Relaxed structures from a DFT study of an adlayer of atomic N on Si-terminated IrSi(011) (axes b < a < c)

They can include metastable forms and reference structures, such as a clean host or a free molecule. Learned potentials proposed many of the starting structures, and made any amorphous part.

A slab (Ir48N12Si48), relaxed in rev-vdW-DF2 with the first 48 atoms held:
108
Lattice="13.176 0 0 -5.5698 11.9409 0 0 0 22.5" pbc="T T F"
Si 6.923 2.416 6
Si -0.296 2.818 6
Si 2.237 5.401 6
Si 8.194 5.803 6
Si -2.449 8.386 6
Si 3.507 8.788 6
Si 6.04 11.371 6
Si -1.179 11.774 6
Ir 0.398 0.6 6.788
Ir 4.62 2.107 6.788
Ir 8.888 3.585 6.788
Ir -0.066 5.092 6.788
Ir 4.201 6.571 6.788
Ir 8.423 8.078 6.788
Ir -0.485 9.556 6.788
Ir 3.737 11.063 6.788
Ir 6.696 0.194 7.05
Ir 10.963 1.672 7.05
Ir 2.009 3.179 7.05
Ir 6.277 4.657 7.05
Ir -2.677 6.164 7.05
Ir 1.59 7.643 7.05
Ir 5.812 9.15 7.05
Ir -3.096 10.628 7.05
Si 2.703 0.961 7.837
Si 8.66 1.364 7.837
Si 11.193 3.947 7.837
Si 3.973 4.349 7.837
Si 6.506 6.932 7.837
Si -0.713 7.334 7.837
Si 1.82 9.917 7.837
Si 7.777 10.319 7.837
Si 12.434 0.724 8.916
Si 5.215 1.126 8.916
Si 7.747 3.709 8.916
Si 0.528 4.111 8.916
Si 3.061 6.694 8.916
Si 9.018 7.096 8.916
Si -1.625 9.68 8.916
Si 4.331 10.082 8.916
Ir 10.131 0.415 9.704
Ir 1.222 1.894 9.704
Ir 5.444 3.401 9.704
Ir 9.712 4.879 9.704
Ir 0.758 6.386 9.704
Ir 5.025 7.864 9.704
Ir -3.929 9.371 9.704
Ir 0.339 10.849 9.704
Ir 2.838 4.518 9.923
Ir 7.091 5.887 9.852
Ir -1.897 7.491 9.859
Ir 2.456 8.918 9.883
Ir 6.634 10.508 9.891
Ir 7.543 1.51 9.953
Ir 11.769 2.922 9.985
Ir -2.275 11.891 9.992
Si 7.269 8.267 10.539
Si 3.5 2.297 10.597
Si -1.216 5.261 10.623
Si 2.637 11.234 10.623
Si 4.805 5.711 10.742
Si 0.211 8.577 10.661
Si 9.473 2.669 10.839
Si -4.553 11.563 10.753
Si 5.994 2.182 11.807
Si -0.958 10.866 11.849
Si -0.072 1.869 11.866
Si 1.213 5.37 11.871
Si 5.03 11.381 11.9
Si -3.772 8.312 12.099
Ir 1.875 3.107 12.187
Ir -2.76 6.153 12.214
Ir 5.722 9.119 12.208
Ir 6.076 4.41 12.397
Ir 7.43 6.834 12.375
Ir -1.396 8.638 12.353
Ir 1.079 11.918 12.373
Ir 3.99 1.113 12.525
Ir 3.058 9.941 12.527
Ir -0.72 4.082 12.6
Si 8.502 4.79 12.598
Ir 3.451 5.483 12.641
Ir 1.415 7.654 12.607
Ir 10.822 1.716 12.675
Ir -3.285 10.771 12.749
Ir 7.377 11.674 12.725
Ir 8.218 2.457 12.902
Si 3.961 7.83 12.993
N 0.341 5.819 13.442
N -4.212 9.204 13.595
Si 2.147 1.661 13.934
Si 4.359 3.618 13.942
Si -0.927 6.894 13.911
Si 7.281 8.72 13.877
Si 1.042 9.969 13.91
N 1.283 0.113 14.005
N 9.484 1.175 14
Si 10.627 4.543 14.044
N 0.002 8.513 14.039
Si 2.813 11.798 13.979
N 8.971 3.978 14.103
N 4.235 6.679 14.234
Si 5.839 6.073 14.391
N 3.783 2.072 14.499
N -2.305 6.159 14.62
N 7.148 7.154 14.62
N 5.774 4.364 14.65
N 2.373 10.433 14.945

A slab (Ir48N12Si48), relaxed in rev-vdW-DF2 with the first 48 atoms held:
108
Lattice="13.176 0 0 -5.5698 11.9409 0 0 0 22.5" pbc="T T F"
Si 6.923 2.416 6
Si -0.296 2.818 6
Si 2.237 5.401 6
Si 8.194 5.803 6
Si -2.449 8.386 6
Si 3.507 8.788 6
Si 6.04 11.371 6
Si -1.179 11.774 6
Ir 0.398 0.6 6.788
Ir 4.62 2.107 6.788
Ir 8.888 3.585 6.788
Ir -0.066 5.092 6.788
Ir 4.201 6.571 6.788
Ir 8.423 8.078 6.788
Ir -0.485 9.556 6.788
Ir 3.737 11.063 6.788
Ir 6.696 0.194 7.05
Ir 10.963 1.672 7.05
Ir 2.009 3.179 7.05
Ir 6.277 4.657 7.05
Ir -2.677 6.164 7.05
Ir 1.59 7.643 7.05
Ir 5.812 9.15 7.05
Ir -3.096 10.628 7.05
Si 2.703 0.961 7.837
Si 8.66 1.364 7.837
Si 11.193 3.947 7.837
Si 3.973 4.349 7.837
Si 6.506 6.932 7.837
Si -0.713 7.334 7.837
Si 1.82 9.917 7.837
Si 7.777 10.319 7.837
Si 12.434 0.724 8.916
Si 5.215 1.126 8.916
Si 7.747 3.709 8.916
Si 0.528 4.111 8.916
Si 3.061 6.694 8.916
Si 9.018 7.096 8.916
Si -1.625 9.68 8.916
Si 4.331 10.082 8.916
Ir 10.131 0.415 9.704
Ir 1.222 1.894 9.704
Ir 5.444 3.401 9.704
Ir 9.712 4.879 9.704
Ir 0.758 6.386 9.704
Ir 5.025 7.864 9.704
Ir -3.929 9.371 9.704
Ir 0.339 10.849 9.704
Ir 2.46 8.947 9.834
Ir 2.823 4.502 9.889
Ir 7.071 5.877 9.867
Ir -1.918 7.463 9.853
Ir 6.633 10.497 9.901
Ir 7.502 1.452 9.953
Ir -1.376 2.951 9.952
Ir -2.266 11.894 9.986
Si 7.266 8.267 10.528
Si 0.149 8.615 10.548
Si 3.5 2.303 10.604
Si -1.15 5.254 10.645
Si 9.491 2.624 10.732
Si 4.752 5.713 10.717
Si -4.529 11.538 10.726
Si 2.573 11.175 10.754
Si 0.012 1.814 11.8
Si 5.945 2.071 11.785
Si -0.914 10.83 11.825
Si 5.101 11.401 11.885
Si -3.808 8.22 12.143
Ir 1.901 3.122 12.196
Si 8.483 4.862 12.165
Si 1.157 5.466 12.15
Ir 1.739 7.738 12.172
Ir 5.705 9.155 12.227
Ir 6.038 4.402 12.295
Ir -2.655 6.114 12.257
Ir -1.407 8.568 12.307
Ir 7.314 6.854 12.37
Ir 3.989 1.054 12.516
Ir 10.861 1.751 12.599
Ir -0.691 3.967 12.609
Ir 3.446 5.462 12.648
Ir 8.087 2.492 12.657
Ir -3.262 10.697 12.694
Ir 7.427 11.657 12.703
Ir 3.216 10.184 12.802
Ir 1.081 11.781 12.785
Si 3.973 7.873 13.005
Si 0.634 9.39 13.451
Si 9.073 0.607 13.595
N 0.207 5.577 13.635
N -4.218 9.173 13.601
N 8.684 4.057 13.77
Si 2.153 1.659 13.938
Si 4.363 3.574 13.905
Si 7.279 8.714 13.902
N 1.343 0.083 13.966
Si -0.969 6.778 14.036
N 11.389 3.128 14.07
Si 10.306 4.469 14.117
N 4.245 6.664 14.195
N -0.547 8.446 14.346
N 2.493 11.367 14.342
Si 5.835 6.027 14.357
N 3.789 2.041 14.501
N 5.781 4.323 14.584
N -2.458 6.063 14.554
N 7.126 7.128 14.598

A slab (Ir48N12Si48), relaxed in rev-vdW-DF2 with the first 48 atoms held:
108
Lattice="13.176 0 0 -5.5698 11.9409 0 0 0 22.5" pbc="T T F"
Si 6.923 2.416 6
Si -0.296 2.818 6
Si 2.237 5.401 6
Si 8.194 5.803 6
Si -2.449 8.386 6
Si 3.507 8.788 6
Si 6.04 11.371 6
Si -1.179 11.774 6
Ir 0.398 0.6 6.788
Ir 4.62 2.107 6.788
Ir 8.888 3.585 6.788
Ir -0.066 5.092 6.788
Ir 4.201 6.571 6.788
Ir 8.423 8.078 6.788
Ir -0.485 9.556 6.788
Ir 3.737 11.063 6.788
Ir 6.696 0.194 7.05
Ir 10.963 1.672 7.05
Ir 2.009 3.179 7.05
Ir 6.277 4.657 7.05
Ir -2.677 6.164 7.05
Ir 1.59 7.643 7.05
Ir 5.812 9.15 7.05
Ir -3.096 10.628 7.05
Si 2.703 0.961 7.837
Si 8.66 1.364 7.837
Si 11.193 3.947 7.837
Si 3.973 4.349 7.837
Si 6.506 6.932 7.837
Si -0.713 7.334 7.837
Si 1.82 9.917 7.837
Si 7.777 10.319 7.837
Si 12.434 0.724 8.916
Si 5.215 1.126 8.916
Si 7.747 3.709 8.916
Si 0.528 4.111 8.916
Si 3.061 6.694 8.916
Si 9.018 7.096 8.916
Si -1.625 9.68 8.916
Si 4.331 10.082 8.916
Ir 10.131 0.415 9.704
Ir 1.222 1.894 9.704
Ir 5.444 3.401 9.704
Ir 9.712 4.879 9.704
Ir 0.758 6.386 9.704
Ir 5.025 7.864 9.704
Ir -3.929 9.371 9.704
Ir 0.339 10.849 9.704
Ir 2.461 8.954 9.842
Ir 11.794 2.948 9.947
Ir 2.824 4.505 9.895
Ir 7.073 5.879 9.862
Ir -1.911 7.472 9.858
Ir 6.633 10.497 9.899
Ir 7.517 1.461 9.954
Ir -2.269 11.896 9.983
Si 7.272 8.268 10.524
Si 3.496 2.303 10.599
Si -1.16 5.255 10.634
Si 0.153 8.617 10.555
Si 4.753 5.719 10.723
Si -4.531 11.541 10.727
Si 9.476 2.643 10.754
Si 2.623 11.158 10.761
Si -0.011 1.816 11.803
Si 5.942 2.107 11.79
Si -0.934 10.85 11.821
Si 5.117 11.41 11.878
Si 1.173 5.47 12.083
Si -3.793 8.232 12.129
Ir 1.89 3.121 12.191
Si 8.497 4.869 12.2
Ir 1.745 7.781 12.2
Ir 5.675 9.144 12.2
Ir 6.037 4.417 12.308
Ir -2.642 6.125 12.261
Ir -1.394 8.593 12.322
Ir 7.326 6.857 12.361
Ir 3.978 1.078 12.516
Ir 1.112 11.835 12.531
Ir 10.813 1.754 12.593
Ir -0.686 3.982 12.592
Ir 8.087 2.525 12.711
Ir 3.446 5.451 12.659
Ir -3.265 10.713 12.704
Ir 7.419 11.652 12.699
Si 3.988 7.831 13.018
Ir 3.238 10.147 12.959
Si 0.678 9.491 13.444
N 0.24 5.606 13.581
N -4.225 9.176 13.585
Si 8.965 0.607 13.658
N 8.693 4.103 13.817
Si 2.139 1.661 13.938
Si 4.364 3.567 13.909
Si 7.264 8.721 13.878
N 1.329 0.086 13.974
N 11.373 3.119 14.035
Si -0.927 6.804 14.015
Si 10.328 4.489 14.129
N 4.248 6.642 14.225
N -0.481 8.475 14.315
Si 5.845 6.018 14.368
N 3.777 2.041 14.503
N 5.786 4.312 14.587
N -2.403 6.079 14.56
N 7.127 7.134 14.585
N 3.515 11.095 14.583

A slab (Ir48N16Si48), relaxed in rev-vdW-DF2 with the first 48 atoms held:
112
Lattice="13.176 0 0 -5.5698 11.9409 0 0 0 22.5" pbc="T T F"
Si 6.923 2.416 6
Si -0.296 2.818 6
Si 2.237 5.401 6
Si 8.194 5.803 6
Si -2.449 8.386 6
Si 3.507 8.788 6
Si 6.04 11.371 6
Si -1.179 11.774 6
Ir 0.398 0.6 6.788
Ir 4.62 2.107 6.788
Ir 8.888 3.585 6.788
Ir -0.066 5.092 6.788
Ir 4.201 6.571 6.788
Ir 8.423 8.078 6.788
Ir -0.485 9.556 6.788
Ir 3.737 11.063 6.788
Ir 6.696 0.194 7.05
Ir 10.963 1.672 7.05
Ir 2.009 3.179 7.05
Ir 6.277 4.657 7.05
Ir -2.677 6.164 7.05
Ir 1.59 7.643 7.05
Ir 5.812 9.15 7.05
Ir -3.096 10.628 7.05
Si 2.703 0.961 7.837
Si 8.66 1.364 7.837
Si 11.193 3.947 7.837
Si 3.973 4.349 7.837
Si 6.506 6.932 7.837
Si -0.713 7.334 7.837
Si 1.82 9.917 7.837
Si 7.777 10.319 7.837
Si 12.434 0.724 8.916
Si 5.215 1.126 8.916
Si 7.747 3.709 8.916
Si 0.528 4.111 8.916
Si 3.061 6.694 8.916
Si 9.018 7.096 8.916
Si -1.625 9.68 8.916
Si 4.331 10.082 8.916
Ir 10.131 0.415 9.704
Ir 1.222 1.894 9.704
Ir 5.444 3.401 9.704
Ir 9.712 4.879 9.704
Ir 0.758 6.386 9.704
Ir 5.025 7.864 9.704
Ir -3.929 9.371 9.704
Ir 0.339 10.849 9.704
Ir 7.527 1.534 9.908
Ir -1.342 2.942 9.857
Ir 2.827 4.498 9.914
Ir -1.887 7.464 9.864
Ir 2.414 8.895 9.887
Ir 6.626 10.457 9.879
Ir 7.101 5.956 9.974
Ir -2.282 11.864 10.125
Si 3.484 2.267 10.622
Si 9.562 2.637 10.586
Si -1.153 5.247 10.584
Si 2.591 11.212 10.572
Si 7.387 8.268 10.701
Si 0.153 8.589 10.713
Si 4.715 5.757 10.779
Si -4.667 11.712 10.877
Si 5.869 2.337 11.793
Si 8.36 4.793 11.79
Si 4.873 11.129 11.769
Si 1.148 5.248 11.946
Si -1.244 10.623 11.962
Ir 6.771 0.251 12.223
Ir 1.84 2.973 12.176
Ir 10.407 5.869 12.207
Ir 5.658 8.989 12.214
Ir 10.983 1.662 12.29
Ir 6.067 4.561 12.35
Ir -3.532 10.201 12.397
Ir 8.242 2.484 12.525
Ir -0.765 3.796 12.49
Ir 2.821 9.889 12.52
Ir 7.638 6.923 12.623
Ir -1.217 8.369 12.594
Ir 3.988 1.154 12.657
Ir 3.382 5.409 12.727
Ir 1.362 7.557 12.696
Ir 7.091 11.452 12.78
Si 3.791 7.78 12.888
N 9.302 4.3 13.237
N 10.192 0.065 13.255
Si -3.447 7.922 13.343
N -0.364 11.356 13.334
Si 0.19 1.633 13.37
N 0.393 5.833 13.515
N 6.464 9.892 13.84
Si 0.903 10.298 13.949
Si 8.651 0.418 14.011
N 0.231 8.699 13.975
Si 10.239 3.09 14.097
Si 4.572 3.748 14.053
Si -1.196 5.571 14.134
N -2.256 6.891 14.104
N 4.282 6.725 14.153
Si 2.382 2.137 14.28
Si 7.604 8.759 14.326
N -3.952 9.29 14.29
Si 5.912 6.196 14.363
N 8.861 2.068 14.599
N -1.511 3.964 14.64
N 2.392 10.871 14.618
N 4.05 2.233 14.656
N 5.97 4.515 14.67
N 7.198 7.199 14.844
N 0.951 1.583 14.92

A slab (Ir48N16Si48), relaxed in rev-vdW-DF2 with the first 48 atoms held:
112
Lattice="13.176 0 0 -5.5698 11.9409 0 0 0 22.5" pbc="T T F"
Si 6.923 2.416 6
Si -0.296 2.818 6
Si 2.237 5.401 6
Si 8.194 5.803 6
Si -2.449 8.386 6
Si 3.507 8.788 6
Si 6.04 11.371 6
Si -1.179 11.774 6
Ir 0.398 0.6 6.788
Ir 4.62 2.107 6.788
Ir 8.888 3.585 6.788
Ir -0.066 5.092 6.788
Ir 4.201 6.571 6.788
Ir 8.423 8.078 6.788
Ir -0.485 9.556 6.788
Ir 3.737 11.063 6.788
Ir 6.696 0.194 7.05
Ir 10.963 1.672 7.05
Ir 2.009 3.179 7.05
Ir 6.277 4.657 7.05
Ir -2.677 6.164 7.05
Ir 1.59 7.643 7.05
Ir 5.812 9.15 7.05
Ir -3.096 10.628 7.05
Si 2.703 0.961 7.837
Si 8.66 1.364 7.837
Si 11.193 3.947 7.837
Si 3.973 4.349 7.837
Si 6.506 6.932 7.837
Si -0.713 7.334 7.837
Si 1.82 9.917 7.837
Si 7.777 10.319 7.837
Si 12.434 0.724 8.916
Si 5.215 1.126 8.916
Si 7.747 3.709 8.916
Si 0.528 4.111 8.916
Si 3.061 6.694 8.916
Si 9.018 7.096 8.916
Si -1.625 9.68 8.916
Si 4.331 10.082 8.916
Ir 10.131 0.415 9.704
Ir 1.222 1.894 9.704
Ir 5.444 3.401 9.704
Ir 9.712 4.879 9.704
Ir 0.758 6.386 9.704
Ir 5.025 7.864 9.704
Ir -3.929 9.371 9.704
Ir 0.339 10.849 9.704
Ir -1.333 2.951 9.862
Ir 2.832 4.496 9.917
Ir -1.888 7.466 9.861
Ir 2.412 8.881 9.859
Ir 6.621 10.462 9.88
Ir 7.526 1.538 9.963
Ir 7.097 5.955 9.972
Ir -2.296 11.862 10.102
Si 3.496 2.257 10.622
Si 9.574 2.646 10.578
Si -1.15 5.253 10.582
Si 2.571 11.22 10.58
Si 7.383 8.275 10.702
Si 0.176 8.574 10.728
Si 4.725 5.753 10.784
Si -4.695 11.718 10.904
Si 5.897 2.273 11.8
Si 8.377 4.82 11.775
Si 4.835 11.108 11.774
Si 1.182 5.244 11.905
Si -1.24 10.57 11.853
Ir 1.859 2.969 12.173
Ir 10.422 5.891 12.208
Ir 5.639 8.972 12.218
Ir 11.039 1.711 12.261
Ir 6.084 4.52 12.341
Ir 6.975 0.283 12.421
Ir -3.538 10.214 12.392
Ir 8.312 2.549 12.539
Ir -0.726 3.846 12.501
Ir 2.802 9.826 12.469
Ir 3.982 1.117 12.636
Ir 7.623 6.919 12.621
Ir -1.221 8.334 12.589
Ir 3.408 5.379 12.73
Ir 1.369 7.495 12.734
Ir 7.06 11.463 12.826
Si 3.792 7.75 12.924
N 9.344 4.359 13.238
N -0.335 11.301 13.176
N 10.399 0.072 13.28
Si -3.464 7.942 13.322
Si 0.221 1.64 13.358
N 0.395 5.803 13.511
Si 0.851 10.173 13.821
N 6.437 9.858 13.853
Si 8.904 0.559 14.016
Si 4.605 3.705 14.045
Si 10.307 3.155 14.09
N -2.259 6.92 14.094
N 0.194 8.606 14.059
Si -1.183 5.614 14.156
N 4.298 6.687 14.177
Si 2.411 2.124 14.269
Si 7.594 8.746 14.33
N -3.969 9.301 14.281
N 2.222 11.182 14.277
Si 5.932 6.162 14.369
N 4.082 2.186 14.643
N 9.02 2.13 14.71
N -1.465 4.01 14.662
N 6 4.478 14.666
N 7.211 7.177 14.847
N 0.978 1.569 14.909

A slab (Ir48N16Si48), relaxed in rev-vdW-DF2 with the first 48 atoms held:
112
Lattice="13.176 0 0 -5.5698 11.9409 0 0 0 22.5" pbc="T T F"
Si 6.923 2.416 6
Si -0.296 2.818 6
Si 2.237 5.401 6
Si 8.194 5.803 6
Si -2.449 8.386 6
Si 3.507 8.788 6
Si 6.04 11.371 6
Si -1.179 11.774 6
Ir 0.398 0.6 6.788
Ir 4.62 2.107 6.788
Ir 8.888 3.585 6.788
Ir -0.066 5.092 6.788
Ir 4.201 6.571 6.788
Ir 8.423 8.078 6.788
Ir -0.485 9.556 6.788
Ir 3.737 11.063 6.788
Ir 6.696 0.194 7.05
Ir 10.963 1.672 7.05
Ir 2.009 3.179 7.05
Ir 6.277 4.657 7.05
Ir -2.677 6.164 7.05
Ir 1.59 7.643 7.05
Ir 5.812 9.15 7.05
Ir -3.096 10.628 7.05
Si 2.703 0.961 7.837
Si 8.66 1.364 7.837
Si 11.193 3.947 7.837
Si 3.973 4.349 7.837
Si 6.506 6.932 7.837
Si -0.713 7.334 7.837
Si 1.82 9.917 7.837
Si 7.777 10.319 7.837
Si 12.434 0.724 8.916
Si 5.215 1.126 8.916
Si 7.747 3.709 8.916
Si 0.528 4.111 8.916
Si 3.061 6.694 8.916
Si 9.018 7.096 8.916
Si -1.625 9.68 8.916
Si 4.331 10.082 8.916
Ir 10.131 0.415 9.704
Ir 1.222 1.894 9.704
Ir 5.444 3.401 9.704
Ir 9.712 4.879 9.704
Ir 0.758 6.386 9.704
Ir 5.025 7.864 9.704
Ir -3.929 9.371 9.704
Ir 0.339 10.849 9.704
Ir 7.526 1.537 9.902
Ir -1.347 2.935 9.874
Ir 2.799 4.485 9.868
Ir -1.888 7.461 9.883
Ir 2.407 8.88 9.861
Ir 6.619 10.457 9.892
Ir 7.096 5.957 9.97
Ir -2.281 11.863 10.116
Si 3.473 2.286 10.609
Si 9.564 2.635 10.592
Si 2.581 11.208 10.558
Si -1.056 5.263 10.669
Si 4.705 5.737 10.739
Si 7.39 8.268 10.717
Si 0.208 8.527 10.767
Si -4.643 11.706 10.844
Si 5.834 2.33 11.796
Si 8.358 4.794 11.771
Si 4.784 11.057 11.797
Si -1.276 10.595 11.933
Ir 6.714 0.227 12.169
Ir 1.751 2.928 12.156
Ir 10.408 5.884 12.218
Ir 5.606 8.939 12.204
Ir 10.923 1.537 12.308
Ir 6.041 4.552 12.331
Ir -3.555 10.165 12.38
Ir 8.198 2.476 12.502
Ir -0.933 3.769 12.489
Ir 2.719 9.815 12.488
Ir 3.928 1.169 12.643
Ir 3.319 5.344 12.645
Ir 7.615 6.904 12.624
Ir -1.278 8.325 12.573
Ir 7.066 11.377 12.689
Si 1.023 5.023 12.924
Ir 1.261 7.47 12.855
Si 3.719 7.713 12.879
N 9.29 4.255 13.197
N 10.008 0.006 13.251
Si 0.051 1.586 13.349
N -0.461 11.387 13.305
Si -3.492 7.896 13.381
N 6.416 9.886 13.824
N 0.12 8.776 13.924
Si 0.822 10.357 13.946
Si 8.497 0.393 14.02
Si 4.49 3.759 14.031
Si 10.184 3.045 14.106
N -2.327 6.842 14.126
N 0.417 6.015 14.197
N 4.211 6.697 14.162
Si 2.285 2.098 14.255
Si -1.24 5.541 14.282
Si 5.844 6.188 14.339
Si 7.549 8.749 14.319
N -4.003 9.283 14.29
N 8.77 2.054 14.566
N 3.945 2.255 14.646
N 5.91 4.5 14.628
N -1.617 3.934 14.712
N 2.26 10.885 14.711
N 7.136 7.186 14.829
N 0.858 1.514 14.87

A slab (Ir48N16Si48), relaxed in rev-vdW-DF2 with the first 48 atoms held:
112
Lattice="13.176 0 0 -5.5698 11.9409 0 0 0 22.5" pbc="T T F"
Si 6.923 2.416 6
Si -0.296 2.818 6
Si 2.237 5.401 6
Si 8.194 5.803 6
Si -2.449 8.386 6
Si 3.507 8.788 6
Si 6.04 11.371 6
Si -1.179 11.774 6
Ir 0.398 0.6 6.788
Ir 4.62 2.107 6.788
Ir 8.888 3.585 6.788
Ir -0.066 5.092 6.788
Ir 4.201 6.571 6.788
Ir 8.423 8.078 6.788
Ir -0.485 9.556 6.788
Ir 3.737 11.063 6.788
Ir 6.696 0.194 7.05
Ir 10.963 1.672 7.05
Ir 2.009 3.179 7.05
Ir 6.277 4.657 7.05
Ir -2.677 6.164 7.05
Ir 1.59 7.643 7.05
Ir 5.812 9.15 7.05
Ir -3.096 10.628 7.05
Si 2.703 0.961 7.837
Si 8.66 1.364 7.837
Si 11.193 3.947 7.837
Si 3.973 4.349 7.837
Si 6.506 6.932 7.837
Si -0.713 7.334 7.837
Si 1.82 9.917 7.837
Si 7.777 10.319 7.837
Si 12.434 0.724 8.916
Si 5.215 1.126 8.916
Si 7.747 3.709 8.916
Si 0.528 4.111 8.916
Si 3.061 6.694 8.916
Si 9.018 7.096 8.916
Si -1.625 9.68 8.916
Si 4.331 10.082 8.916
Ir 10.131 0.415 9.704
Ir 1.222 1.894 9.704
Ir 5.444 3.401 9.704
Ir 9.712 4.879 9.704
Ir 0.758 6.386 9.704
Ir 5.025 7.864 9.704
Ir -3.929 9.371 9.704
Ir 0.339 10.849 9.704
Ir -1.908 7.436 9.842
Ir 7.521 1.528 9.901
Ir -1.368 2.957 9.927
Ir 2.81 4.471 9.894
Ir 2.43 8.91 9.899
Ir 6.611 10.45 9.859
Ir 7.091 5.961 9.971
Ir -2.271 11.88 10.099
Si 9.545 2.632 10.601
Si 0.109 8.565 10.59
Si 2.624 11.222 10.565
Si -1.092 5.274 10.686
Si 4.676 5.762 10.741
Si 7.39 8.271 10.713
Si 3.458 2.248 10.792
Si -4.576 11.501 10.807
Si 0.014 1.812 11.74
Si 5.878 2.36 11.735
Si 8.342 4.805 11.733
Si -1.062 10.564 11.855
Si 4.897 11.273 11.886
Ir 6.767 0.226 12.2
Ir 5.694 9.104 12.232
Ir 6.042 4.619 12.316
Ir 10.403 5.815 12.285
Ir 10.851 1.735 12.416
Ir 1.425 7.635 12.389
Ir 8.154 2.501 12.49
Ir -0.72 3.909 12.548
Ir 2.92 9.957 12.518
Ir 2.024 2.957 12.563
Ir 7.642 6.924 12.627
Ir -1.217 8.298 12.559
Ir -3.304 10.315 12.594
Ir 3.28 5.487 12.691
Si 0.974 5.449 12.812
Si 3.866 7.806 12.836
Ir 7.281 11.62 12.762
Ir 4.181 1.156 12.92
N 9.215 4.247 13.199
N -0.271 11.274 13.325
N 10.072 0.183 13.377
Si -3.399 7.871 13.469
N 2.666 0.001 13.727
Si 1.298 1.016 13.799
N 0.375 8.636 13.753
N 6.574 9.977 13.783
Si 8.464 0.39 14.037
Si 4.688 3.228 13.999
N 3.109 3.93 13.957
Si 0.996 10.25 13.967
N 4.253 6.726 14.124
N -2.237 6.765 14.149
N 0.04 5.034 14.194
Si 5.83 6.07 14.312
Si 7.588 8.732 14.315
Si 9.88 3.159 14.421
N -3.944 9.195 14.43
N 5.893 4.35 14.523
N 8.527 2.063 14.579
Si -1.595 5.228 14.608
N 7.089 7.155 14.756
N 2.405 10.814 14.761
N 10.778 4.065 15.487

A slab (Ir48N17Si48), relaxed in rev-vdW-DF2 with the first 48 atoms held:
113
Lattice="13.176 0 0 -5.5698 11.9409 0 0 0 22.5" pbc="T T F"
Si 6.923 2.416 6
Si -0.296 2.818 6
Si 2.237 5.401 6
Si 8.194 5.803 6
Si -2.449 8.386 6
Si 3.507 8.788 6
Si 6.04 11.371 6
Si -1.179 11.774 6
Ir 0.398 0.6 6.788
Ir 4.62 2.107 6.788
Ir 8.888 3.585 6.788
Ir -0.066 5.092 6.788
Ir 4.201 6.571 6.788
Ir 8.423 8.078 6.788
Ir -0.485 9.556 6.788
Ir 3.737 11.063 6.788
Ir 6.696 0.194 7.05
Ir 10.963 1.672 7.05
Ir 2.009 3.179 7.05
Ir 6.277 4.657 7.05
Ir -2.677 6.164 7.05
Ir 1.59 7.643 7.05
Ir 5.812 9.15 7.05
Ir -3.096 10.628 7.05
Si 2.703 0.961 7.837
Si 8.66 1.364 7.837
Si 11.193 3.947 7.837
Si 3.973 4.349 7.837
Si 6.506 6.932 7.837
Si -0.713 7.334 7.837
Si 1.82 9.917 7.837
Si 7.777 10.319 7.837
Si 12.434 0.724 8.916
Si 5.215 1.126 8.916
Si 7.747 3.709 8.916
Si 0.528 4.111 8.916
Si 3.061 6.694 8.916
Si 9.018 7.096 8.916
Si -1.625 9.68 8.916
Si 4.331 10.082 8.916
Ir 10.131 0.415 9.704
Ir 1.222 1.894 9.704
Ir 5.444 3.401 9.704
Ir 9.712 4.879 9.704
Ir 0.758 6.386 9.704
Ir 5.025 7.864 9.704
Ir -3.929 9.371 9.704
Ir 0.339 10.849 9.704
Ir -1.896 7.471 9.849
Ir 7.526 1.541 9.9
Ir -1.349 2.935 9.851
Ir 2.413 8.9 9.88
Ir 6.615 10.448 9.873
Ir 2.814 4.471 9.987
Ir 7.097 5.959 9.982
Ir -2.269 11.862 10.09
Si 9.564 2.64 10.593
Si -1.178 5.265 10.551
Si 2.609 11.215 10.553
Si 3.497 2.254 10.682
Si 7.414 8.273 10.734
Si 0.162 8.542 10.71
Si 4.721 5.764 10.777
Si -4.597 11.627 10.811
Si 5.892 2.364 11.761
Si 8.332 4.8 11.777
Si -1.031 10.568 11.825
Si 4.877 11.161 11.807
Si 1.158 5.201 11.927
Ir 6.791 0.244 12.204
Ir 10.371 5.879 12.209
Ir 5.648 9.006 12.21
Ir 10.923 1.627 12.328
Ir 1.84 2.94 12.254
Ir -0.818 3.876 12.428
Ir 6.038 4.583 12.383
Ir 8.209 2.513 12.512
Ir 2.824 9.89 12.51
Ir 4.103 1.038 12.64
Ir -1.239 8.367 12.606
Ir -3.352 10.334 12.554
Ir 3.367 5.442 12.7
Ir 7.603 6.919 12.65
Ir 1.333 7.528 12.662
Ir 7.134 11.428 12.672
Si 3.774 7.795 12.939
Si 0.024 1.682 13.131
N 9.27 4.322 13.236
N 10.038 0.053 13.28
N -0.217 11.239 13.278
Si -3.476 7.935 13.386
N 0.32 5.737 13.463
N -2.972 11.896 13.652
N 6.477 9.926 13.809
Si 8.514 0.394 14.041
Si 4.442 3.671 14.017
N 0.242 8.608 14.001
Si 0.973 10.189 14.012
Si 10.185 3.095 14.116
N -2.252 6.902 14.089
Si -1.245 5.539 14.17
N 4.209 6.719 14.203
Si 7.569 8.741 14.322
Si 2.466 1.486 14.387
N 1.029 2.345 14.382
Si 5.823 6.149 14.394
N -3.976 9.243 14.403
N 4.064 2.088 14.603
N 8.767 2.084 14.564
N -1.603 3.967 14.708
N 5.832 4.457 14.673
N 7.101 7.188 14.833
N 2.381 10.835 14.757
